Relaxed structures from a DFT study of Ag on Mo's site at the 1/2⟨111⟩ screw dislocation in Mo (Im-3m)

They can include metastable forms and reference structures, such as a clean host or a free molecule. Learned potentials proposed many of the starting structures, and made any amorphous part.

The host alone in the dipole's cell (Mo693), relaxed in PBEsol:
693
Lattice="26.8772 -24.396 1.3538 26.8772 24.396 -1.3538 0 0 8.1315" pbc="T T T"
Mo 27.551 21.079 -1.038
Mo 37.763 12.198 -0.619
Mo 14.741 12.197 -0.55
Mo 18.612 9.994 -0.378
Mo 33.944 9.976 -0.445
Mo 18.611 14.401 -0.378
Mo 33.944 14.419 -0.444
Mo 18.619 5.584 -0.28
Mo 30.125 7.75 -0.295
Mo 22.465 7.778 -0.258
Mo 26.304 9.98 -0.275
Mo 22.466 12.197 -0.3
Mo 30.128 12.197 -0.337
Mo 26.304 14.414 -0.274
Mo 22.464 16.616 -0.258
Mo 30.125 16.645 -0.294
Mo 30.104 3.303 -0.164
Mo 26.291 5.543 -0.197
Mo 26.291 18.851 -0.195
Mo 30.104 21.093 -0.162
Mo 18.591 1.157 -0.052
Mo 22.445 3.35 -0.132
Mo 9.552 3.385 -0.087
Mo 44.131 5.527 -0.096
Mo 26.25 1.105 -0.047
Mo 26.25 23.29 -0.046
Mo 40.315 3.336 0.076
Mo 9.573 7.785 0.066
Mo 33.864 -3.379 0.217
Mo 18.54 -3.298 0.217
Mo 37.721 -1.165 0.218
Mo 14.756 -1.093 0.219
Mo 40.31 7.769 0.151
Mo 46.767 -3.369 0.291
Mo 13.46 5.582 0.335
Mo 13.452 9.99 0.295
Mo 36.489 9.981 0.348
Mo 36.489 14.414 0.348
Mo 42.922 -1.168 0.367
Mo 4.481 -1.073 0.375
Mo 50.574 -1.124 0.409
Mo 36.49 5.544 0.408
Mo 14.707 -5.545 0.492
Mo 46.715 1.072 0.525
Mo 8.275 1.167 0.533
Mo 32.672 7.75 0.537
Mo 17.328 7.789 0.514
Mo 17.321 12.197 0.467
Mo 32.672 12.197 0.495
Mo 32.671 16.646 0.539
Mo 37.745 -9.991 0.605
Mo 37.737 -5.582 0.565
Mo 4.43 3.369 0.609
Mo 21.183 9.991 0.593
Mo 28.854 9.975 0.601
Mo 25.027 12.197 0.622
Mo 21.183 14.403 0.593
Mo 28.854 14.42 0.602
Mo 10.887 -7.77 0.749
Mo 36.441 1.092 0.681
Mo 13.476 1.164 0.683
Mo 32.656 3.297 0.683
Mo 17.332 3.379 0.683
Mo 28.844 5.531 0.683
Mo 46.68 5.524 0.719
Mo 21.181 5.573 0.683
Mo 25.023 7.767 0.661
Mo 25.022 16.627 0.662
Mo 21.18 18.821 0.682
Mo 28.844 18.864 0.685
Mo 41.624 -7.786 0.834
Mo 10.882 -3.337 0.824
Mo 28.804 1.088 0.845
Mo 24.998 3.333 0.778
Mo 42.866 3.307 0.773
Mo 8.274 5.585 0.841
Mo 24.997 21.062 0.779
Mo 24.946 -1.106 0.948
Mo 21.143 1.14 0.86
Mo 42.857 7.758 0.922
Mo 7.066 -5.528 0.996
Mo 28.752 -3.35 1.032
Mo 41.645 -3.385 0.986
Mo 32.606 -1.158 0.952
Mo 17.288 -1.068 1.019
Mo 24.905 -18.852 1.095
Mo 45.495 -5.585 1.072
Mo 24.905 -5.544 1.097
Mo 21.092 -3.304 1.065
Mo 39.037 1.108 1.125
Mo 12.16 3.405 1.129
Mo 39.036 5.555 1.128
Mo 12.16 7.783 1.129
Mo 39.037 9.986 1.128
Mo 32.579 -18.812 1.182
Mo 21.071 -16.646 1.194
Mo 28.732 -16.617 1.158
Mo 24.893 -14.415 1.175
Mo 21.069 -12.198 1.237
Mo 28.731 -12.198 1.2
Mo 24.893 -9.981 1.175
Mo 21.071 -7.751 1.196
Mo 28.732 -7.779 1.158
Mo 32.578 -5.584 1.18
Mo 49.321 -3.351 1.222
Mo 7.031 -1.067 1.238
Mo 17.253 -14.42 1.345
Mo 32.585 -14.402 1.279
Mo 17.253 -9.977 1.345
Mo 32.585 -9.994 1.278
Mo 17.253 -5.528 1.26
Mo 36.429 -3.385 1.264
Mo 45.468 -1.158 1.301
Mo 35.217 7.758 1.334
Mo 16.033 9.992 1.327
Mo 35.216 12.198 1.302
Mo 16.033 14.403 1.326
Mo 35.217 16.638 1.335
Mo 36.455 -12.198 1.45
Mo 36.45 -7.785 1.418
Mo 13.438 -3.337 1.432
Mo 3.176 1.141 1.397
Mo 49.269 1.088 1.41
Mo 16.046 5.584 1.418
Mo 31.4 9.973 1.448
Mo 31.4 14.422 1.449
Mo 13.434 -12.198 1.519
Mo 13.433 -7.771 1.506
Mo 35.207 3.307 1.482
Mo 31.394 5.524 1.536
Mo 19.9 7.787 1.502
Mo 23.747 9.985 1.53
Mo 19.897 12.197 1.456
Mo 27.581 12.197 1.513
Mo 23.747 14.409 1.53
Mo 19.9 16.607 1.502
Mo 31.394 18.871 1.538
Mo 40.328 -9.991 1.648
Mo 41.633 1.091 1.572
Mo 10.846 1.166 1.581
Mo 45.417 3.297 1.57
Mo 6.988 3.379 1.575
Mo 19.891 3.368 1.649
Mo 23.737 5.558 1.61
Mo 27.576 7.757 1.552
Mo 27.576 16.637 1.553
Mo 23.736 18.836 1.611
Mo 40.336 -5.583 1.687
Mo 31.358 1.073 1.729
Mo 16.045 1.166 1.726
Mo 27.551 3.316 1.671
Mo 27.551 21.079 1.673
Mo 27.5 -23.273 1.845
Mo 9.613 -5.544 1.763
Mo 27.5 -1.123 1.845
Mo 23.697 1.122 1.766
Mo 41.583 5.543 1.848
Mo 23.645 -21.08 1.938
Mo 44.204 -7.79 1.866
Mo 23.645 -3.317 1.94
Mo 35.152 -1.167 1.885
Mo 19.838 -1.074 1.882
Mo 10.861 5.582 1.923
Mo 41.585 9.981 1.909
Mo 27.46 -18.837 2
Mo 27.46 -5.559 2
Mo 31.306 -3.369 1.962
Mo 44.209 -3.38 2.035
Mo 5.779 -3.298 2.04
Mo 40.351 -1.167 2.029
Mo 9.564 -1.092 2.038
Mo 23.621 -16.638 2.058
Mo 31.297 -16.608 2.109
Mo 27.449 -14.41 2.081
Mo 23.616 -12.198 2.098
Mo 27.449 -9.986 2.081
Mo 23.62 -7.758 2.059
Mo 31.297 -7.788 2.109
Mo 19.802 -5.525 2.075
Mo 15.989 -3.308 2.129
Mo 37.764 7.77 2.105
Mo 37.763 12.198 2.091
Mo 19.796 -14.423 2.162
Mo 31.3 -12.198 2.155
Mo 19.796 -9.974 2.163
Mo 35.15 -5.585 2.193
Mo 1.927 -1.089 2.201
Mo 48.02 -1.142 2.214
Mo 37.759 3.336 2.178
Mo 14.747 7.785 2.192
Mo 14.741 12.197 2.161
Mo 35.164 -14.404 2.285
Mo 15.981 -12.198 2.309
Mo 35.163 -9.993 2.284
Mo 15.98 -7.759 2.277
Mo 51.823 1.105 2.303
Mo 5.729 1.157 2.31
Mo 14.768 3.384 2.347
Mo 18.612 9.994 2.333
Mo 33.944 9.976 2.265
Mo 18.611 14.401 2.332
Mo 33.944 14.419 2.266
Mo 44.165 1.067 2.372
Mo 47.969 3.303 2.419
Mo 33.943 5.527 2.351
Mo 18.619 5.584 2.431
Mo 30.125 7.75 2.415
Mo 26.304 9.98 2.436
Mo 22.466 12.197 2.411
Mo 30.128 12.197 2.374
Mo 26.304 14.414 2.436
Mo 30.125 16.645 2.417
Mo 39.037 -12.198 2.482
Mo 12.159 -9.987 2.482
Mo 39.037 -7.784 2.481
Mo 12.16 -5.555 2.483
Mo 39.037 -3.406 2.482
Mo 12.159 -1.109 2.486
Mo 30.104 3.303 2.546
Mo 26.291 5.543 2.514
Mo 22.465 7.778 2.453
Mo 22.464 16.616 2.452
Mo 26.291 18.851 2.515
Mo 30.104 21.093 2.549
Mo 33.908 1.067 2.592
Mo 22.445 3.35 2.579
Mo 9.552 3.385 2.624
Mo 44.131 5.527 2.615
Mo 26.25 1.105 2.663
Mo 18.591 1.157 2.659
Mo 26.25 23.29 2.665
Mo 26.199 -21.063 2.832
Mo 42.923 -5.586 2.769
Mo 8.331 -3.307 2.838
Mo 26.198 -3.333 2.833
Mo 22.392 -1.089 2.766
Mo 30.054 -1.141 2.751
Mo 40.315 3.336 2.786
Mo 9.573 7.785 2.777
Mo 22.353 -18.865 2.925
Mo 30.016 -18.822 2.929
Mo 26.174 -16.628 2.949
Mo 26.174 -7.768 2.95
Mo 30.016 -5.574 2.928
Mo 22.353 -5.531 2.928
Mo 33.864 -3.379 2.928
Mo 18.54 -3.298 2.928
Mo 37.721 -1.165 2.929
Mo 14.756 -1.093 2.93
Mo 40.31 7.769 2.862
Mo 22.342 -14.42 3.008
Mo 30.013 -14.404 3.018
Mo 26.17 -12.198 2.989
Mo 22.342 -9.976 3.009
Mo 30.013 -9.992 3.018
Mo 46.767 -3.369 3.001
Mo 13.46 5.582 3.046
Mo 13.452 9.99 3.005
Mo 18.525 -16.647 3.072
Mo 33.869 -16.606 3.098
Mo 18.525 -12.198 3.116
Mo 33.875 -12.198 3.143
Mo 18.525 -7.75 3.074
Mo 33.869 -7.79 3.097
Mo 42.922 -1.168 3.078
Mo 4.481 -1.073 3.086
Mo 50.574 -1.124 3.119
Mo 36.49 5.544 3.118
Mo 36.489 9.981 3.059
Mo 36.489 14.414 3.059
Mo 14.707 -5.545 3.203
Mo 46.715 1.072 3.236
Mo 8.275 1.167 3.243
Mo 32.672 7.75 3.248
Mo 17.328 7.789 3.224
Mo 17.321 12.197 3.178
Mo 32.672 12.197 3.205
Mo 32.671 16.646 3.249
Mo 37.745 -14.406 3.317
Mo 14.708 -9.982 3.263
Mo 37.745 -9.991 3.316
Mo 37.737 -5.582 3.276
Mo 4.43 3.369 3.32
Mo 21.183 9.991 3.304
Mo 28.854 9.975 3.312
Mo 25.027 12.197 3.332
Mo 21.183 14.403 3.303
Mo 28.854 14.42 3.313
Mo 36.441 1.092 3.392
Mo 13.476 1.164 3.394
Mo 32.656 3.297 3.394
Mo 17.332 3.379 3.394
Mo 28.844 5.531 3.394
Mo 46.68 5.524 3.429
Mo 21.181 5.573 3.393
Mo 25.023 7.767 3.371
Mo 25.022 16.627 3.372
Mo 21.18 18.821 3.392
Mo 28.844 18.864 3.396
Mo 10.887 -7.77 3.459
Mo 41.624 -7.786 3.545
Mo 10.882 -3.336 3.535
Mo 24.998 3.333 3.488
Mo 42.866 3.307 3.483
Mo 24.997 21.062 3.489
Mo 21.143 1.14 3.57
Mo 28.804 1.088 3.556
Mo 8.274 5.585 3.552
Mo 42.857 7.758 3.633
Mo 28.753 -21.046 3.743
Mo 7.066 -5.528 3.707
Mo 28.752 -3.35 3.743
Mo 41.645 -3.385 3.697
Mo 32.606 -1.158 3.663
Mo 17.288 -1.068 3.73
Mo 24.946 -1.106 3.658
Mo 24.905 -18.852 3.806
Mo 45.495 -5.585 3.782
Mo 24.905 -5.544 3.807
Mo 21.092 -3.304 3.775
Mo 39.038 1.108 3.835
Mo 12.16 3.405 3.839
Mo 39.036 5.555 3.838
Mo 12.16 7.783 3.84
Mo 39.037 9.986 3.839
Mo 32.579 -18.812 3.892
Mo 21.071 -16.646 3.904
Mo 28.732 -16.617 3.869
Mo 24.893 -14.415 3.885
Mo 21.069 -12.198 3.948
Mo 28.731 -12.198 3.91
Mo 24.893 -9.981 3.886
Mo 21.071 -7.751 3.906
Mo 28.732 -7.779 3.869
Mo 32.578 -5.584 3.891
Mo 49.321 -3.351 3.932
Mo 7.031 -1.067 3.949
Mo 32.585 -14.402 3.989
Mo 32.585 -9.994 3.989
Mo 17.253 -5.528 3.97
Mo 36.429 -3.385 3.974
Mo 45.468 -1.158 4.011
Mo 35.217 7.758 4.045
Mo 16.033 9.992 4.037
Mo 35.216 12.198 4.013
Mo 16.033 14.403 4.037
Mo 35.217 16.638 4.045
Mo 17.253 -14.42 4.055
Mo 17.253 -9.977 4.056
Mo 36.45 -7.785 4.129
Mo 13.438 -3.337 4.143
Mo 3.176 1.141 4.107
Mo 49.269 1.088 4.12
Mo 16.046 5.584 4.128
Mo 13.434 -12.198 4.23
Mo 36.455 -12.198 4.16
Mo 13.433 -7.771 4.217
Mo 35.207 3.307 4.193
Mo 31.394 5.524 4.247
Mo 19.9 7.787 4.213
Mo 23.747 9.985 4.24
Mo 31.4 9.973 4.159
Mo 19.897 12.197 4.167
Mo 27.581 12.197 4.223
Mo 23.747 14.409 4.24
Mo 31.4 14.422 4.159
Mo 19.9 16.607 4.212
Mo 31.394 18.871 4.248
Mo 41.633 1.091 4.283
Mo 10.846 1.166 4.292
Mo 45.417 3.297 4.281
Mo 6.988 3.379 4.286
Mo 23.737 5.558 4.321
Mo 27.576 7.757 4.262
Mo 27.576 16.637 4.264
Mo 23.736 18.836 4.322
Mo 40.328 -9.991 4.358
Mo 40.336 -5.583 4.398
Mo 31.358 1.073 4.439
Mo 16.045 1.166 4.437
Mo 27.551 3.316 4.381
Mo 19.891 3.368 4.359
Mo 27.551 21.079 4.383
Mo 9.613 -5.544 4.473
Mo 23.697 1.122 4.476
Mo 27.5 -23.273 4.555
Mo 23.645 -21.08 4.649
Mo 44.204 -7.79 4.576
Mo 35.152 -1.167 4.595
Mo 19.838 -1.074 4.593
Mo 27.5 -1.123 4.556
Mo 41.583 5.543 4.558
Mo 10.861 5.582 4.634
Mo 41.585 9.981 4.619
Mo 27.46 -18.837 4.71
Mo 27.46 -5.559 4.711
Mo 31.306 -3.369 4.673
Mo 44.209 -3.38 4.745
Mo 23.645 -3.317 4.651
Mo 40.351 -1.167 4.739
Mo 9.564 -1.092 4.749
Mo 23.621 -16.638 4.768
Mo 31.297 -16.608 4.819
Mo 27.449 -14.41 4.791
Mo 23.616 -12.198 4.809
Mo 27.449 -9.986 4.792
Mo 23.62 -7.758 4.77
Mo 31.297 -7.788 4.819
Mo 19.802 -5.525 4.785
Mo 5.779 -3.298 4.751
Mo 15.989 -3.308 4.839
Mo 37.764 7.77 4.815
Mo 37.763 12.198 4.802
Mo 19.796 -14.423 4.872
Mo 31.3 -12.198 4.865
Mo 19.796 -9.974 4.873
Mo 35.15 -5.585 4.903
Mo 1.927 -1.089 4.911
Mo 48.02 -1.142 4.924
Mo 37.759 3.336 4.889
Mo 14.747 7.785 4.903
Mo 14.741 12.197 4.871
Mo 35.164 -14.403 4.995
Mo 15.981 -12.198 5.019
Mo 35.163 -9.993 4.995
Mo 15.98 -7.759 4.987
Mo 51.823 1.105 5.013
Mo 5.729 1.157 5.021
Mo 18.612 9.994 5.043
Mo 33.944 9.976 4.976
Mo 18.611 14.401 5.043
Mo 33.944 14.419 4.977
Mo 44.165 1.067 5.083
Mo 47.969 3.303 5.129
Mo 14.768 3.384 5.058
Mo 33.943 5.527 5.062
Mo 18.619 5.584 5.141
Mo 30.125 7.75 5.126
Mo 26.304 9.98 5.146
Mo 22.466 12.197 5.121
Mo 30.128 12.197 5.084
Mo 26.304 14.414 5.147
Mo 30.125 16.645 5.127
Mo 39.037 -12.198 5.193
Mo 12.159 -9.987 5.193
Mo 39.037 -7.784 5.192
Mo 12.16 -5.555 5.193
Mo 39.037 -3.406 5.192
Mo 12.159 -1.109 5.196
Mo 26.291 5.543 5.224
Mo 22.465 7.778 5.163
Mo 22.464 16.616 5.163
Mo 26.291 18.851 5.226
Mo 33.908 1.067 5.302
Mo 22.445 3.35 5.289
Mo 30.104 3.303 5.257
Mo 9.552 3.385 5.334
Mo 44.131 5.527 5.325
Mo 30.104 21.093 5.259
Mo 26.25 1.105 5.374
Mo 18.591 1.157 5.369
Mo 26.25 23.29 5.375
Mo 26.199 -21.063 5.542
Mo 42.923 -5.586 5.48
Mo 8.331 -3.307 5.549
Mo 26.198 -3.333 5.544
Mo 22.392 -1.089 5.476
Mo 30.054 -1.141 5.461
Mo 40.315 3.336 5.497
Mo 9.573 7.785 5.487
Mo 22.353 -18.865 5.636
Mo 30.016 -18.822 5.639
Mo 30.016 -5.574 5.639
Mo 22.353 -5.531 5.638
Mo 33.864 -3.379 5.638
Mo 18.54 -3.298 5.638
Mo 37.721 -1.165 5.639
Mo 14.756 -1.093 5.64
Mo 40.31 7.769 5.572
Mo 26.174 -16.628 5.66
Mo 22.342 -14.42 5.719
Mo 30.013 -14.404 5.728
Mo 26.17 -12.198 5.7
Mo 22.342 -9.976 5.72
Mo 30.013 -9.992 5.728
Mo 26.174 -7.768 5.66
Mo 46.767 -3.369 5.712
Mo 13.452 9.99 5.716
Mo 18.525 -16.647 5.783
Mo 33.869 -16.606 5.809
Mo 18.525 -12.198 5.826
Mo 18.525 -7.75 5.784
Mo 33.869 -7.79 5.807
Mo 42.922 -1.168 5.788
Mo 4.481 -1.073 5.796
Mo 50.574 -1.124 5.83
Mo 36.49 5.544 5.829
Mo 13.46 5.582 5.756
Mo 36.489 9.981 5.769
Mo 36.489 14.414 5.769
Mo 33.875 -12.198 5.854
Mo 14.707 -5.545 5.913
Mo 46.715 1.072 5.946
Mo 17.328 7.789 5.935
Mo 17.321 12.197 5.888
Mo 32.672 12.197 5.916
Mo 37.745 -14.406 6.027
Mo 14.708 -9.982 5.973
Mo 37.745 -9.991 6.026
Mo 37.737 -5.582 5.986
Mo 8.275 1.167 5.954
Mo 4.43 3.369 6.03
Mo 32.672 7.75 5.958
Mo 21.183 9.991 6.014
Mo 28.854 9.975 6.022
Mo 25.027 12.197 6.043
Mo 21.183 14.403 6.014
Mo 28.854 14.42 6.023
Mo 32.671 16.646 5.96
Mo 36.441 1.092 6.102
Mo 13.476 1.164 6.104
Mo 32.656 3.297 6.104
Mo 17.332 3.379 6.104
Mo 28.844 5.531 6.104
Mo 46.68 5.524 6.14
Mo 21.181 5.573 6.104
Mo 25.023 7.767 6.082
Mo 25.022 16.627 6.083
Mo 21.18 18.821 6.103
Mo 28.844 18.864 6.106
Mo 10.887 -7.77 6.17
Mo 10.882 -3.337 6.245
Mo 24.998 3.333 6.199
Mo 42.866 3.307 6.194
Mo 24.997 21.062 6.2
Mo 41.624 -7.786 6.255
Mo 21.143 1.14 6.281
Mo 28.804 1.088 6.266
Mo 8.274 5.585 6.262
Mo 42.857 7.758 6.343
Mo 7.066 -5.528 6.417
Mo 41.645 -3.385 6.408
Mo 32.606 -1.158 6.373
Mo 17.288 -1.068 6.44
Mo 24.946 -1.106 6.369
Mo 28.753 -21.046 6.453
Mo 24.905 -18.852 6.516
Mo 45.495 -5.585 6.493
Mo 24.905 -5.544 6.518
Mo 28.752 -3.35 6.453
Mo 21.092 -3.304 6.486
Mo 39.038 1.108 6.546
Mo 12.16 3.405 6.55
Mo 39.036 5.555 6.549
Mo 39.037 9.986 6.549
Mo 32.579 -18.812 6.603
Mo 21.071 -16.646 6.615
Mo 28.732 -16.617 6.579
Mo 24.893 -14.415 6.596
Mo 28.731 -12.198 6.621
Mo 24.893 -9.981 6.596
Mo 21.071 -7.751 6.617
Mo 28.732 -7.779 6.579
Mo 32.578 -5.584 6.601
Mo 49.321 -3.351 6.643
Mo 12.16 7.783 6.55
Mo 32.585 -14.402 6.7
Mo 21.069 -12.198 6.658
Mo 32.585 -9.994 6.699
Mo 17.253 -5.528 6.681
Mo 36.429 -3.385 6.685
Mo 45.468 -1.158 6.722
Mo 7.031 -1.067 6.659
Mo 16.033 9.992 6.748
Mo 35.216 12.198 6.723
Mo 16.033 14.403 6.747
Mo 17.253 -14.42 6.766
Mo 17.253 -9.977 6.766
Mo 36.45 -7.785 6.839
Mo 3.176 1.141 6.818
Mo 49.269 1.088 6.831
Mo 16.046 5.584 6.839
Mo 35.217 7.758 6.755
Mo 35.217 16.638 6.756
Mo 13.434 -12.198 6.94
Mo 36.455 -12.198 6.871
Mo 13.433 -7.771 6.927
Mo 13.438 -3.337 6.853
Mo 35.207 3.307 6.903
Mo 19.9 7.787 6.923
Mo 31.4 9.973 6.869
Mo 19.897 12.197 6.877
Mo 27.581 12.197 6.934
Mo 31.4 14.422 6.87
Mo 19.9 16.607 6.923
Mo 41.633 1.091 6.993
Mo 10.846 1.166 7.002
Mo 45.417 3.297 6.991
Mo 6.988 3.379 6.997
Mo 31.394 5.524 6.957
Mo 23.737 5.558 7.031
Mo 27.576 7.757 6.973
Mo 23.747 9.985 6.951
Mo 23.747 14.409 6.951
Mo 27.576 16.637 6.974
Mo 23.736 18.836 7.032
Mo 31.394 18.871 6.959
Mo 40.328 -9.991 7.069
Mo 40.336 -5.583 7.108
Mo 31.358 1.073 7.15
Mo 16.045 1.166 7.147
Mo 27.551 3.316 7.092
Mo 19.891 3.368 7.07
Mo 9.613 -5.544 7.184
Mo 23.697 1.122 7.187
Mo 27.5 -23.273 7.266
Mo 44.204 -7.79 7.287
Mo 35.152 -1.167 7.306
Mo 19.838 -1.074 7.303
Mo 27.5 -1.123 7.266
Mo 41.583 5.543 7.269
Mo 10.861 5.582 7.344
Mo 41.585 9.981 7.33
Mo 23.645 -21.08 7.359
Mo 27.46 -18.837 7.421
Mo 27.46 -5.559 7.421
Mo 31.306 -3.369 7.383
Mo 23.645 -3.317 7.361
Mo 40.351 -1.167 7.45
Mo 23.621 -16.638 7.479
Mo 31.297 -16.608 7.53
Mo 27.449 -14.41 7.502
Mo 23.616 -12.198 7.519
Mo 27.449 -9.986 7.502
Mo 23.62 -7.758 7.48
Mo 31.297 -7.788 7.53
Mo 19.802 -5.525 7.496
Mo 44.209 -3.38 7.456
Mo 5.779 -3.298 7.461
Mo 15.989 -3.308 7.55
Mo 9.564 -1.092 7.46
Mo 37.764 7.77 7.526
Mo 19.796 -14.423 7.583
Mo 31.3 -12.198 7.576
Mo 19.796 -9.974 7.584
Mo 35.15 -5.585 7.614
Mo 1.927 -1.089 7.622
Mo 48.02 -1.142 7.635
Mo 37.759 3.336 7.599
Mo 14.747 7.785 7.614
Mo 35.164 -14.404 7.706
Mo 15.981 -12.198 7.73
Mo 35.163 -9.993 7.705
Mo 15.98 -7.759 7.698
Mo 51.823 1.105 7.724
Mo 5.729 1.157 7.731
Mo 44.165 1.067 7.793
Mo 47.969 3.303 7.84
Mo 14.768 3.384 7.768
Mo 33.943 5.527 7.772
Mo 39.037 -12.198 7.903
Mo 12.159 -9.987 7.904
Mo 39.037 -7.784 7.902
Mo 12.16 -5.555 7.904
Mo 39.037 -3.406 7.903
Mo 12.159 -1.109 7.907
Mo 33.908 1.067 8.013
Mo 42.923 -5.586 8.19
Mo 22.392 -1.089 8.187
Mo 30.054 -1.141 8.172
Mo 26.199 -21.063 8.253
Mo 22.353 -18.865 8.347
Mo 30.016 -5.574 8.349
Mo 22.353 -5.531 8.349
Mo 8.33 -3.308 8.259
Mo 26.198 -3.333 8.254
Mo 30.016 -18.822 8.35
Mo 26.174 -16.628 8.37
Mo 22.342 -14.42 8.429
Mo 30.013 -14.404 8.439
Mo 26.17 -12.198 8.41
Mo 22.342 -9.976 8.43
Mo 30.013 -9.992 8.439
Mo 26.174 -7.768 8.371
Mo 18.525 -16.647 8.493
Mo 33.869 -16.606 8.52
Mo 18.525 -12.198 8.537
Mo 18.525 -7.75 8.495
Mo 33.869 -7.79 8.518
Mo 33.875 -12.198 8.565
Mo 37.745 -14.406 8.738
Mo 14.708 -9.982 8.684
Mo 28.753 -21.046 9.164
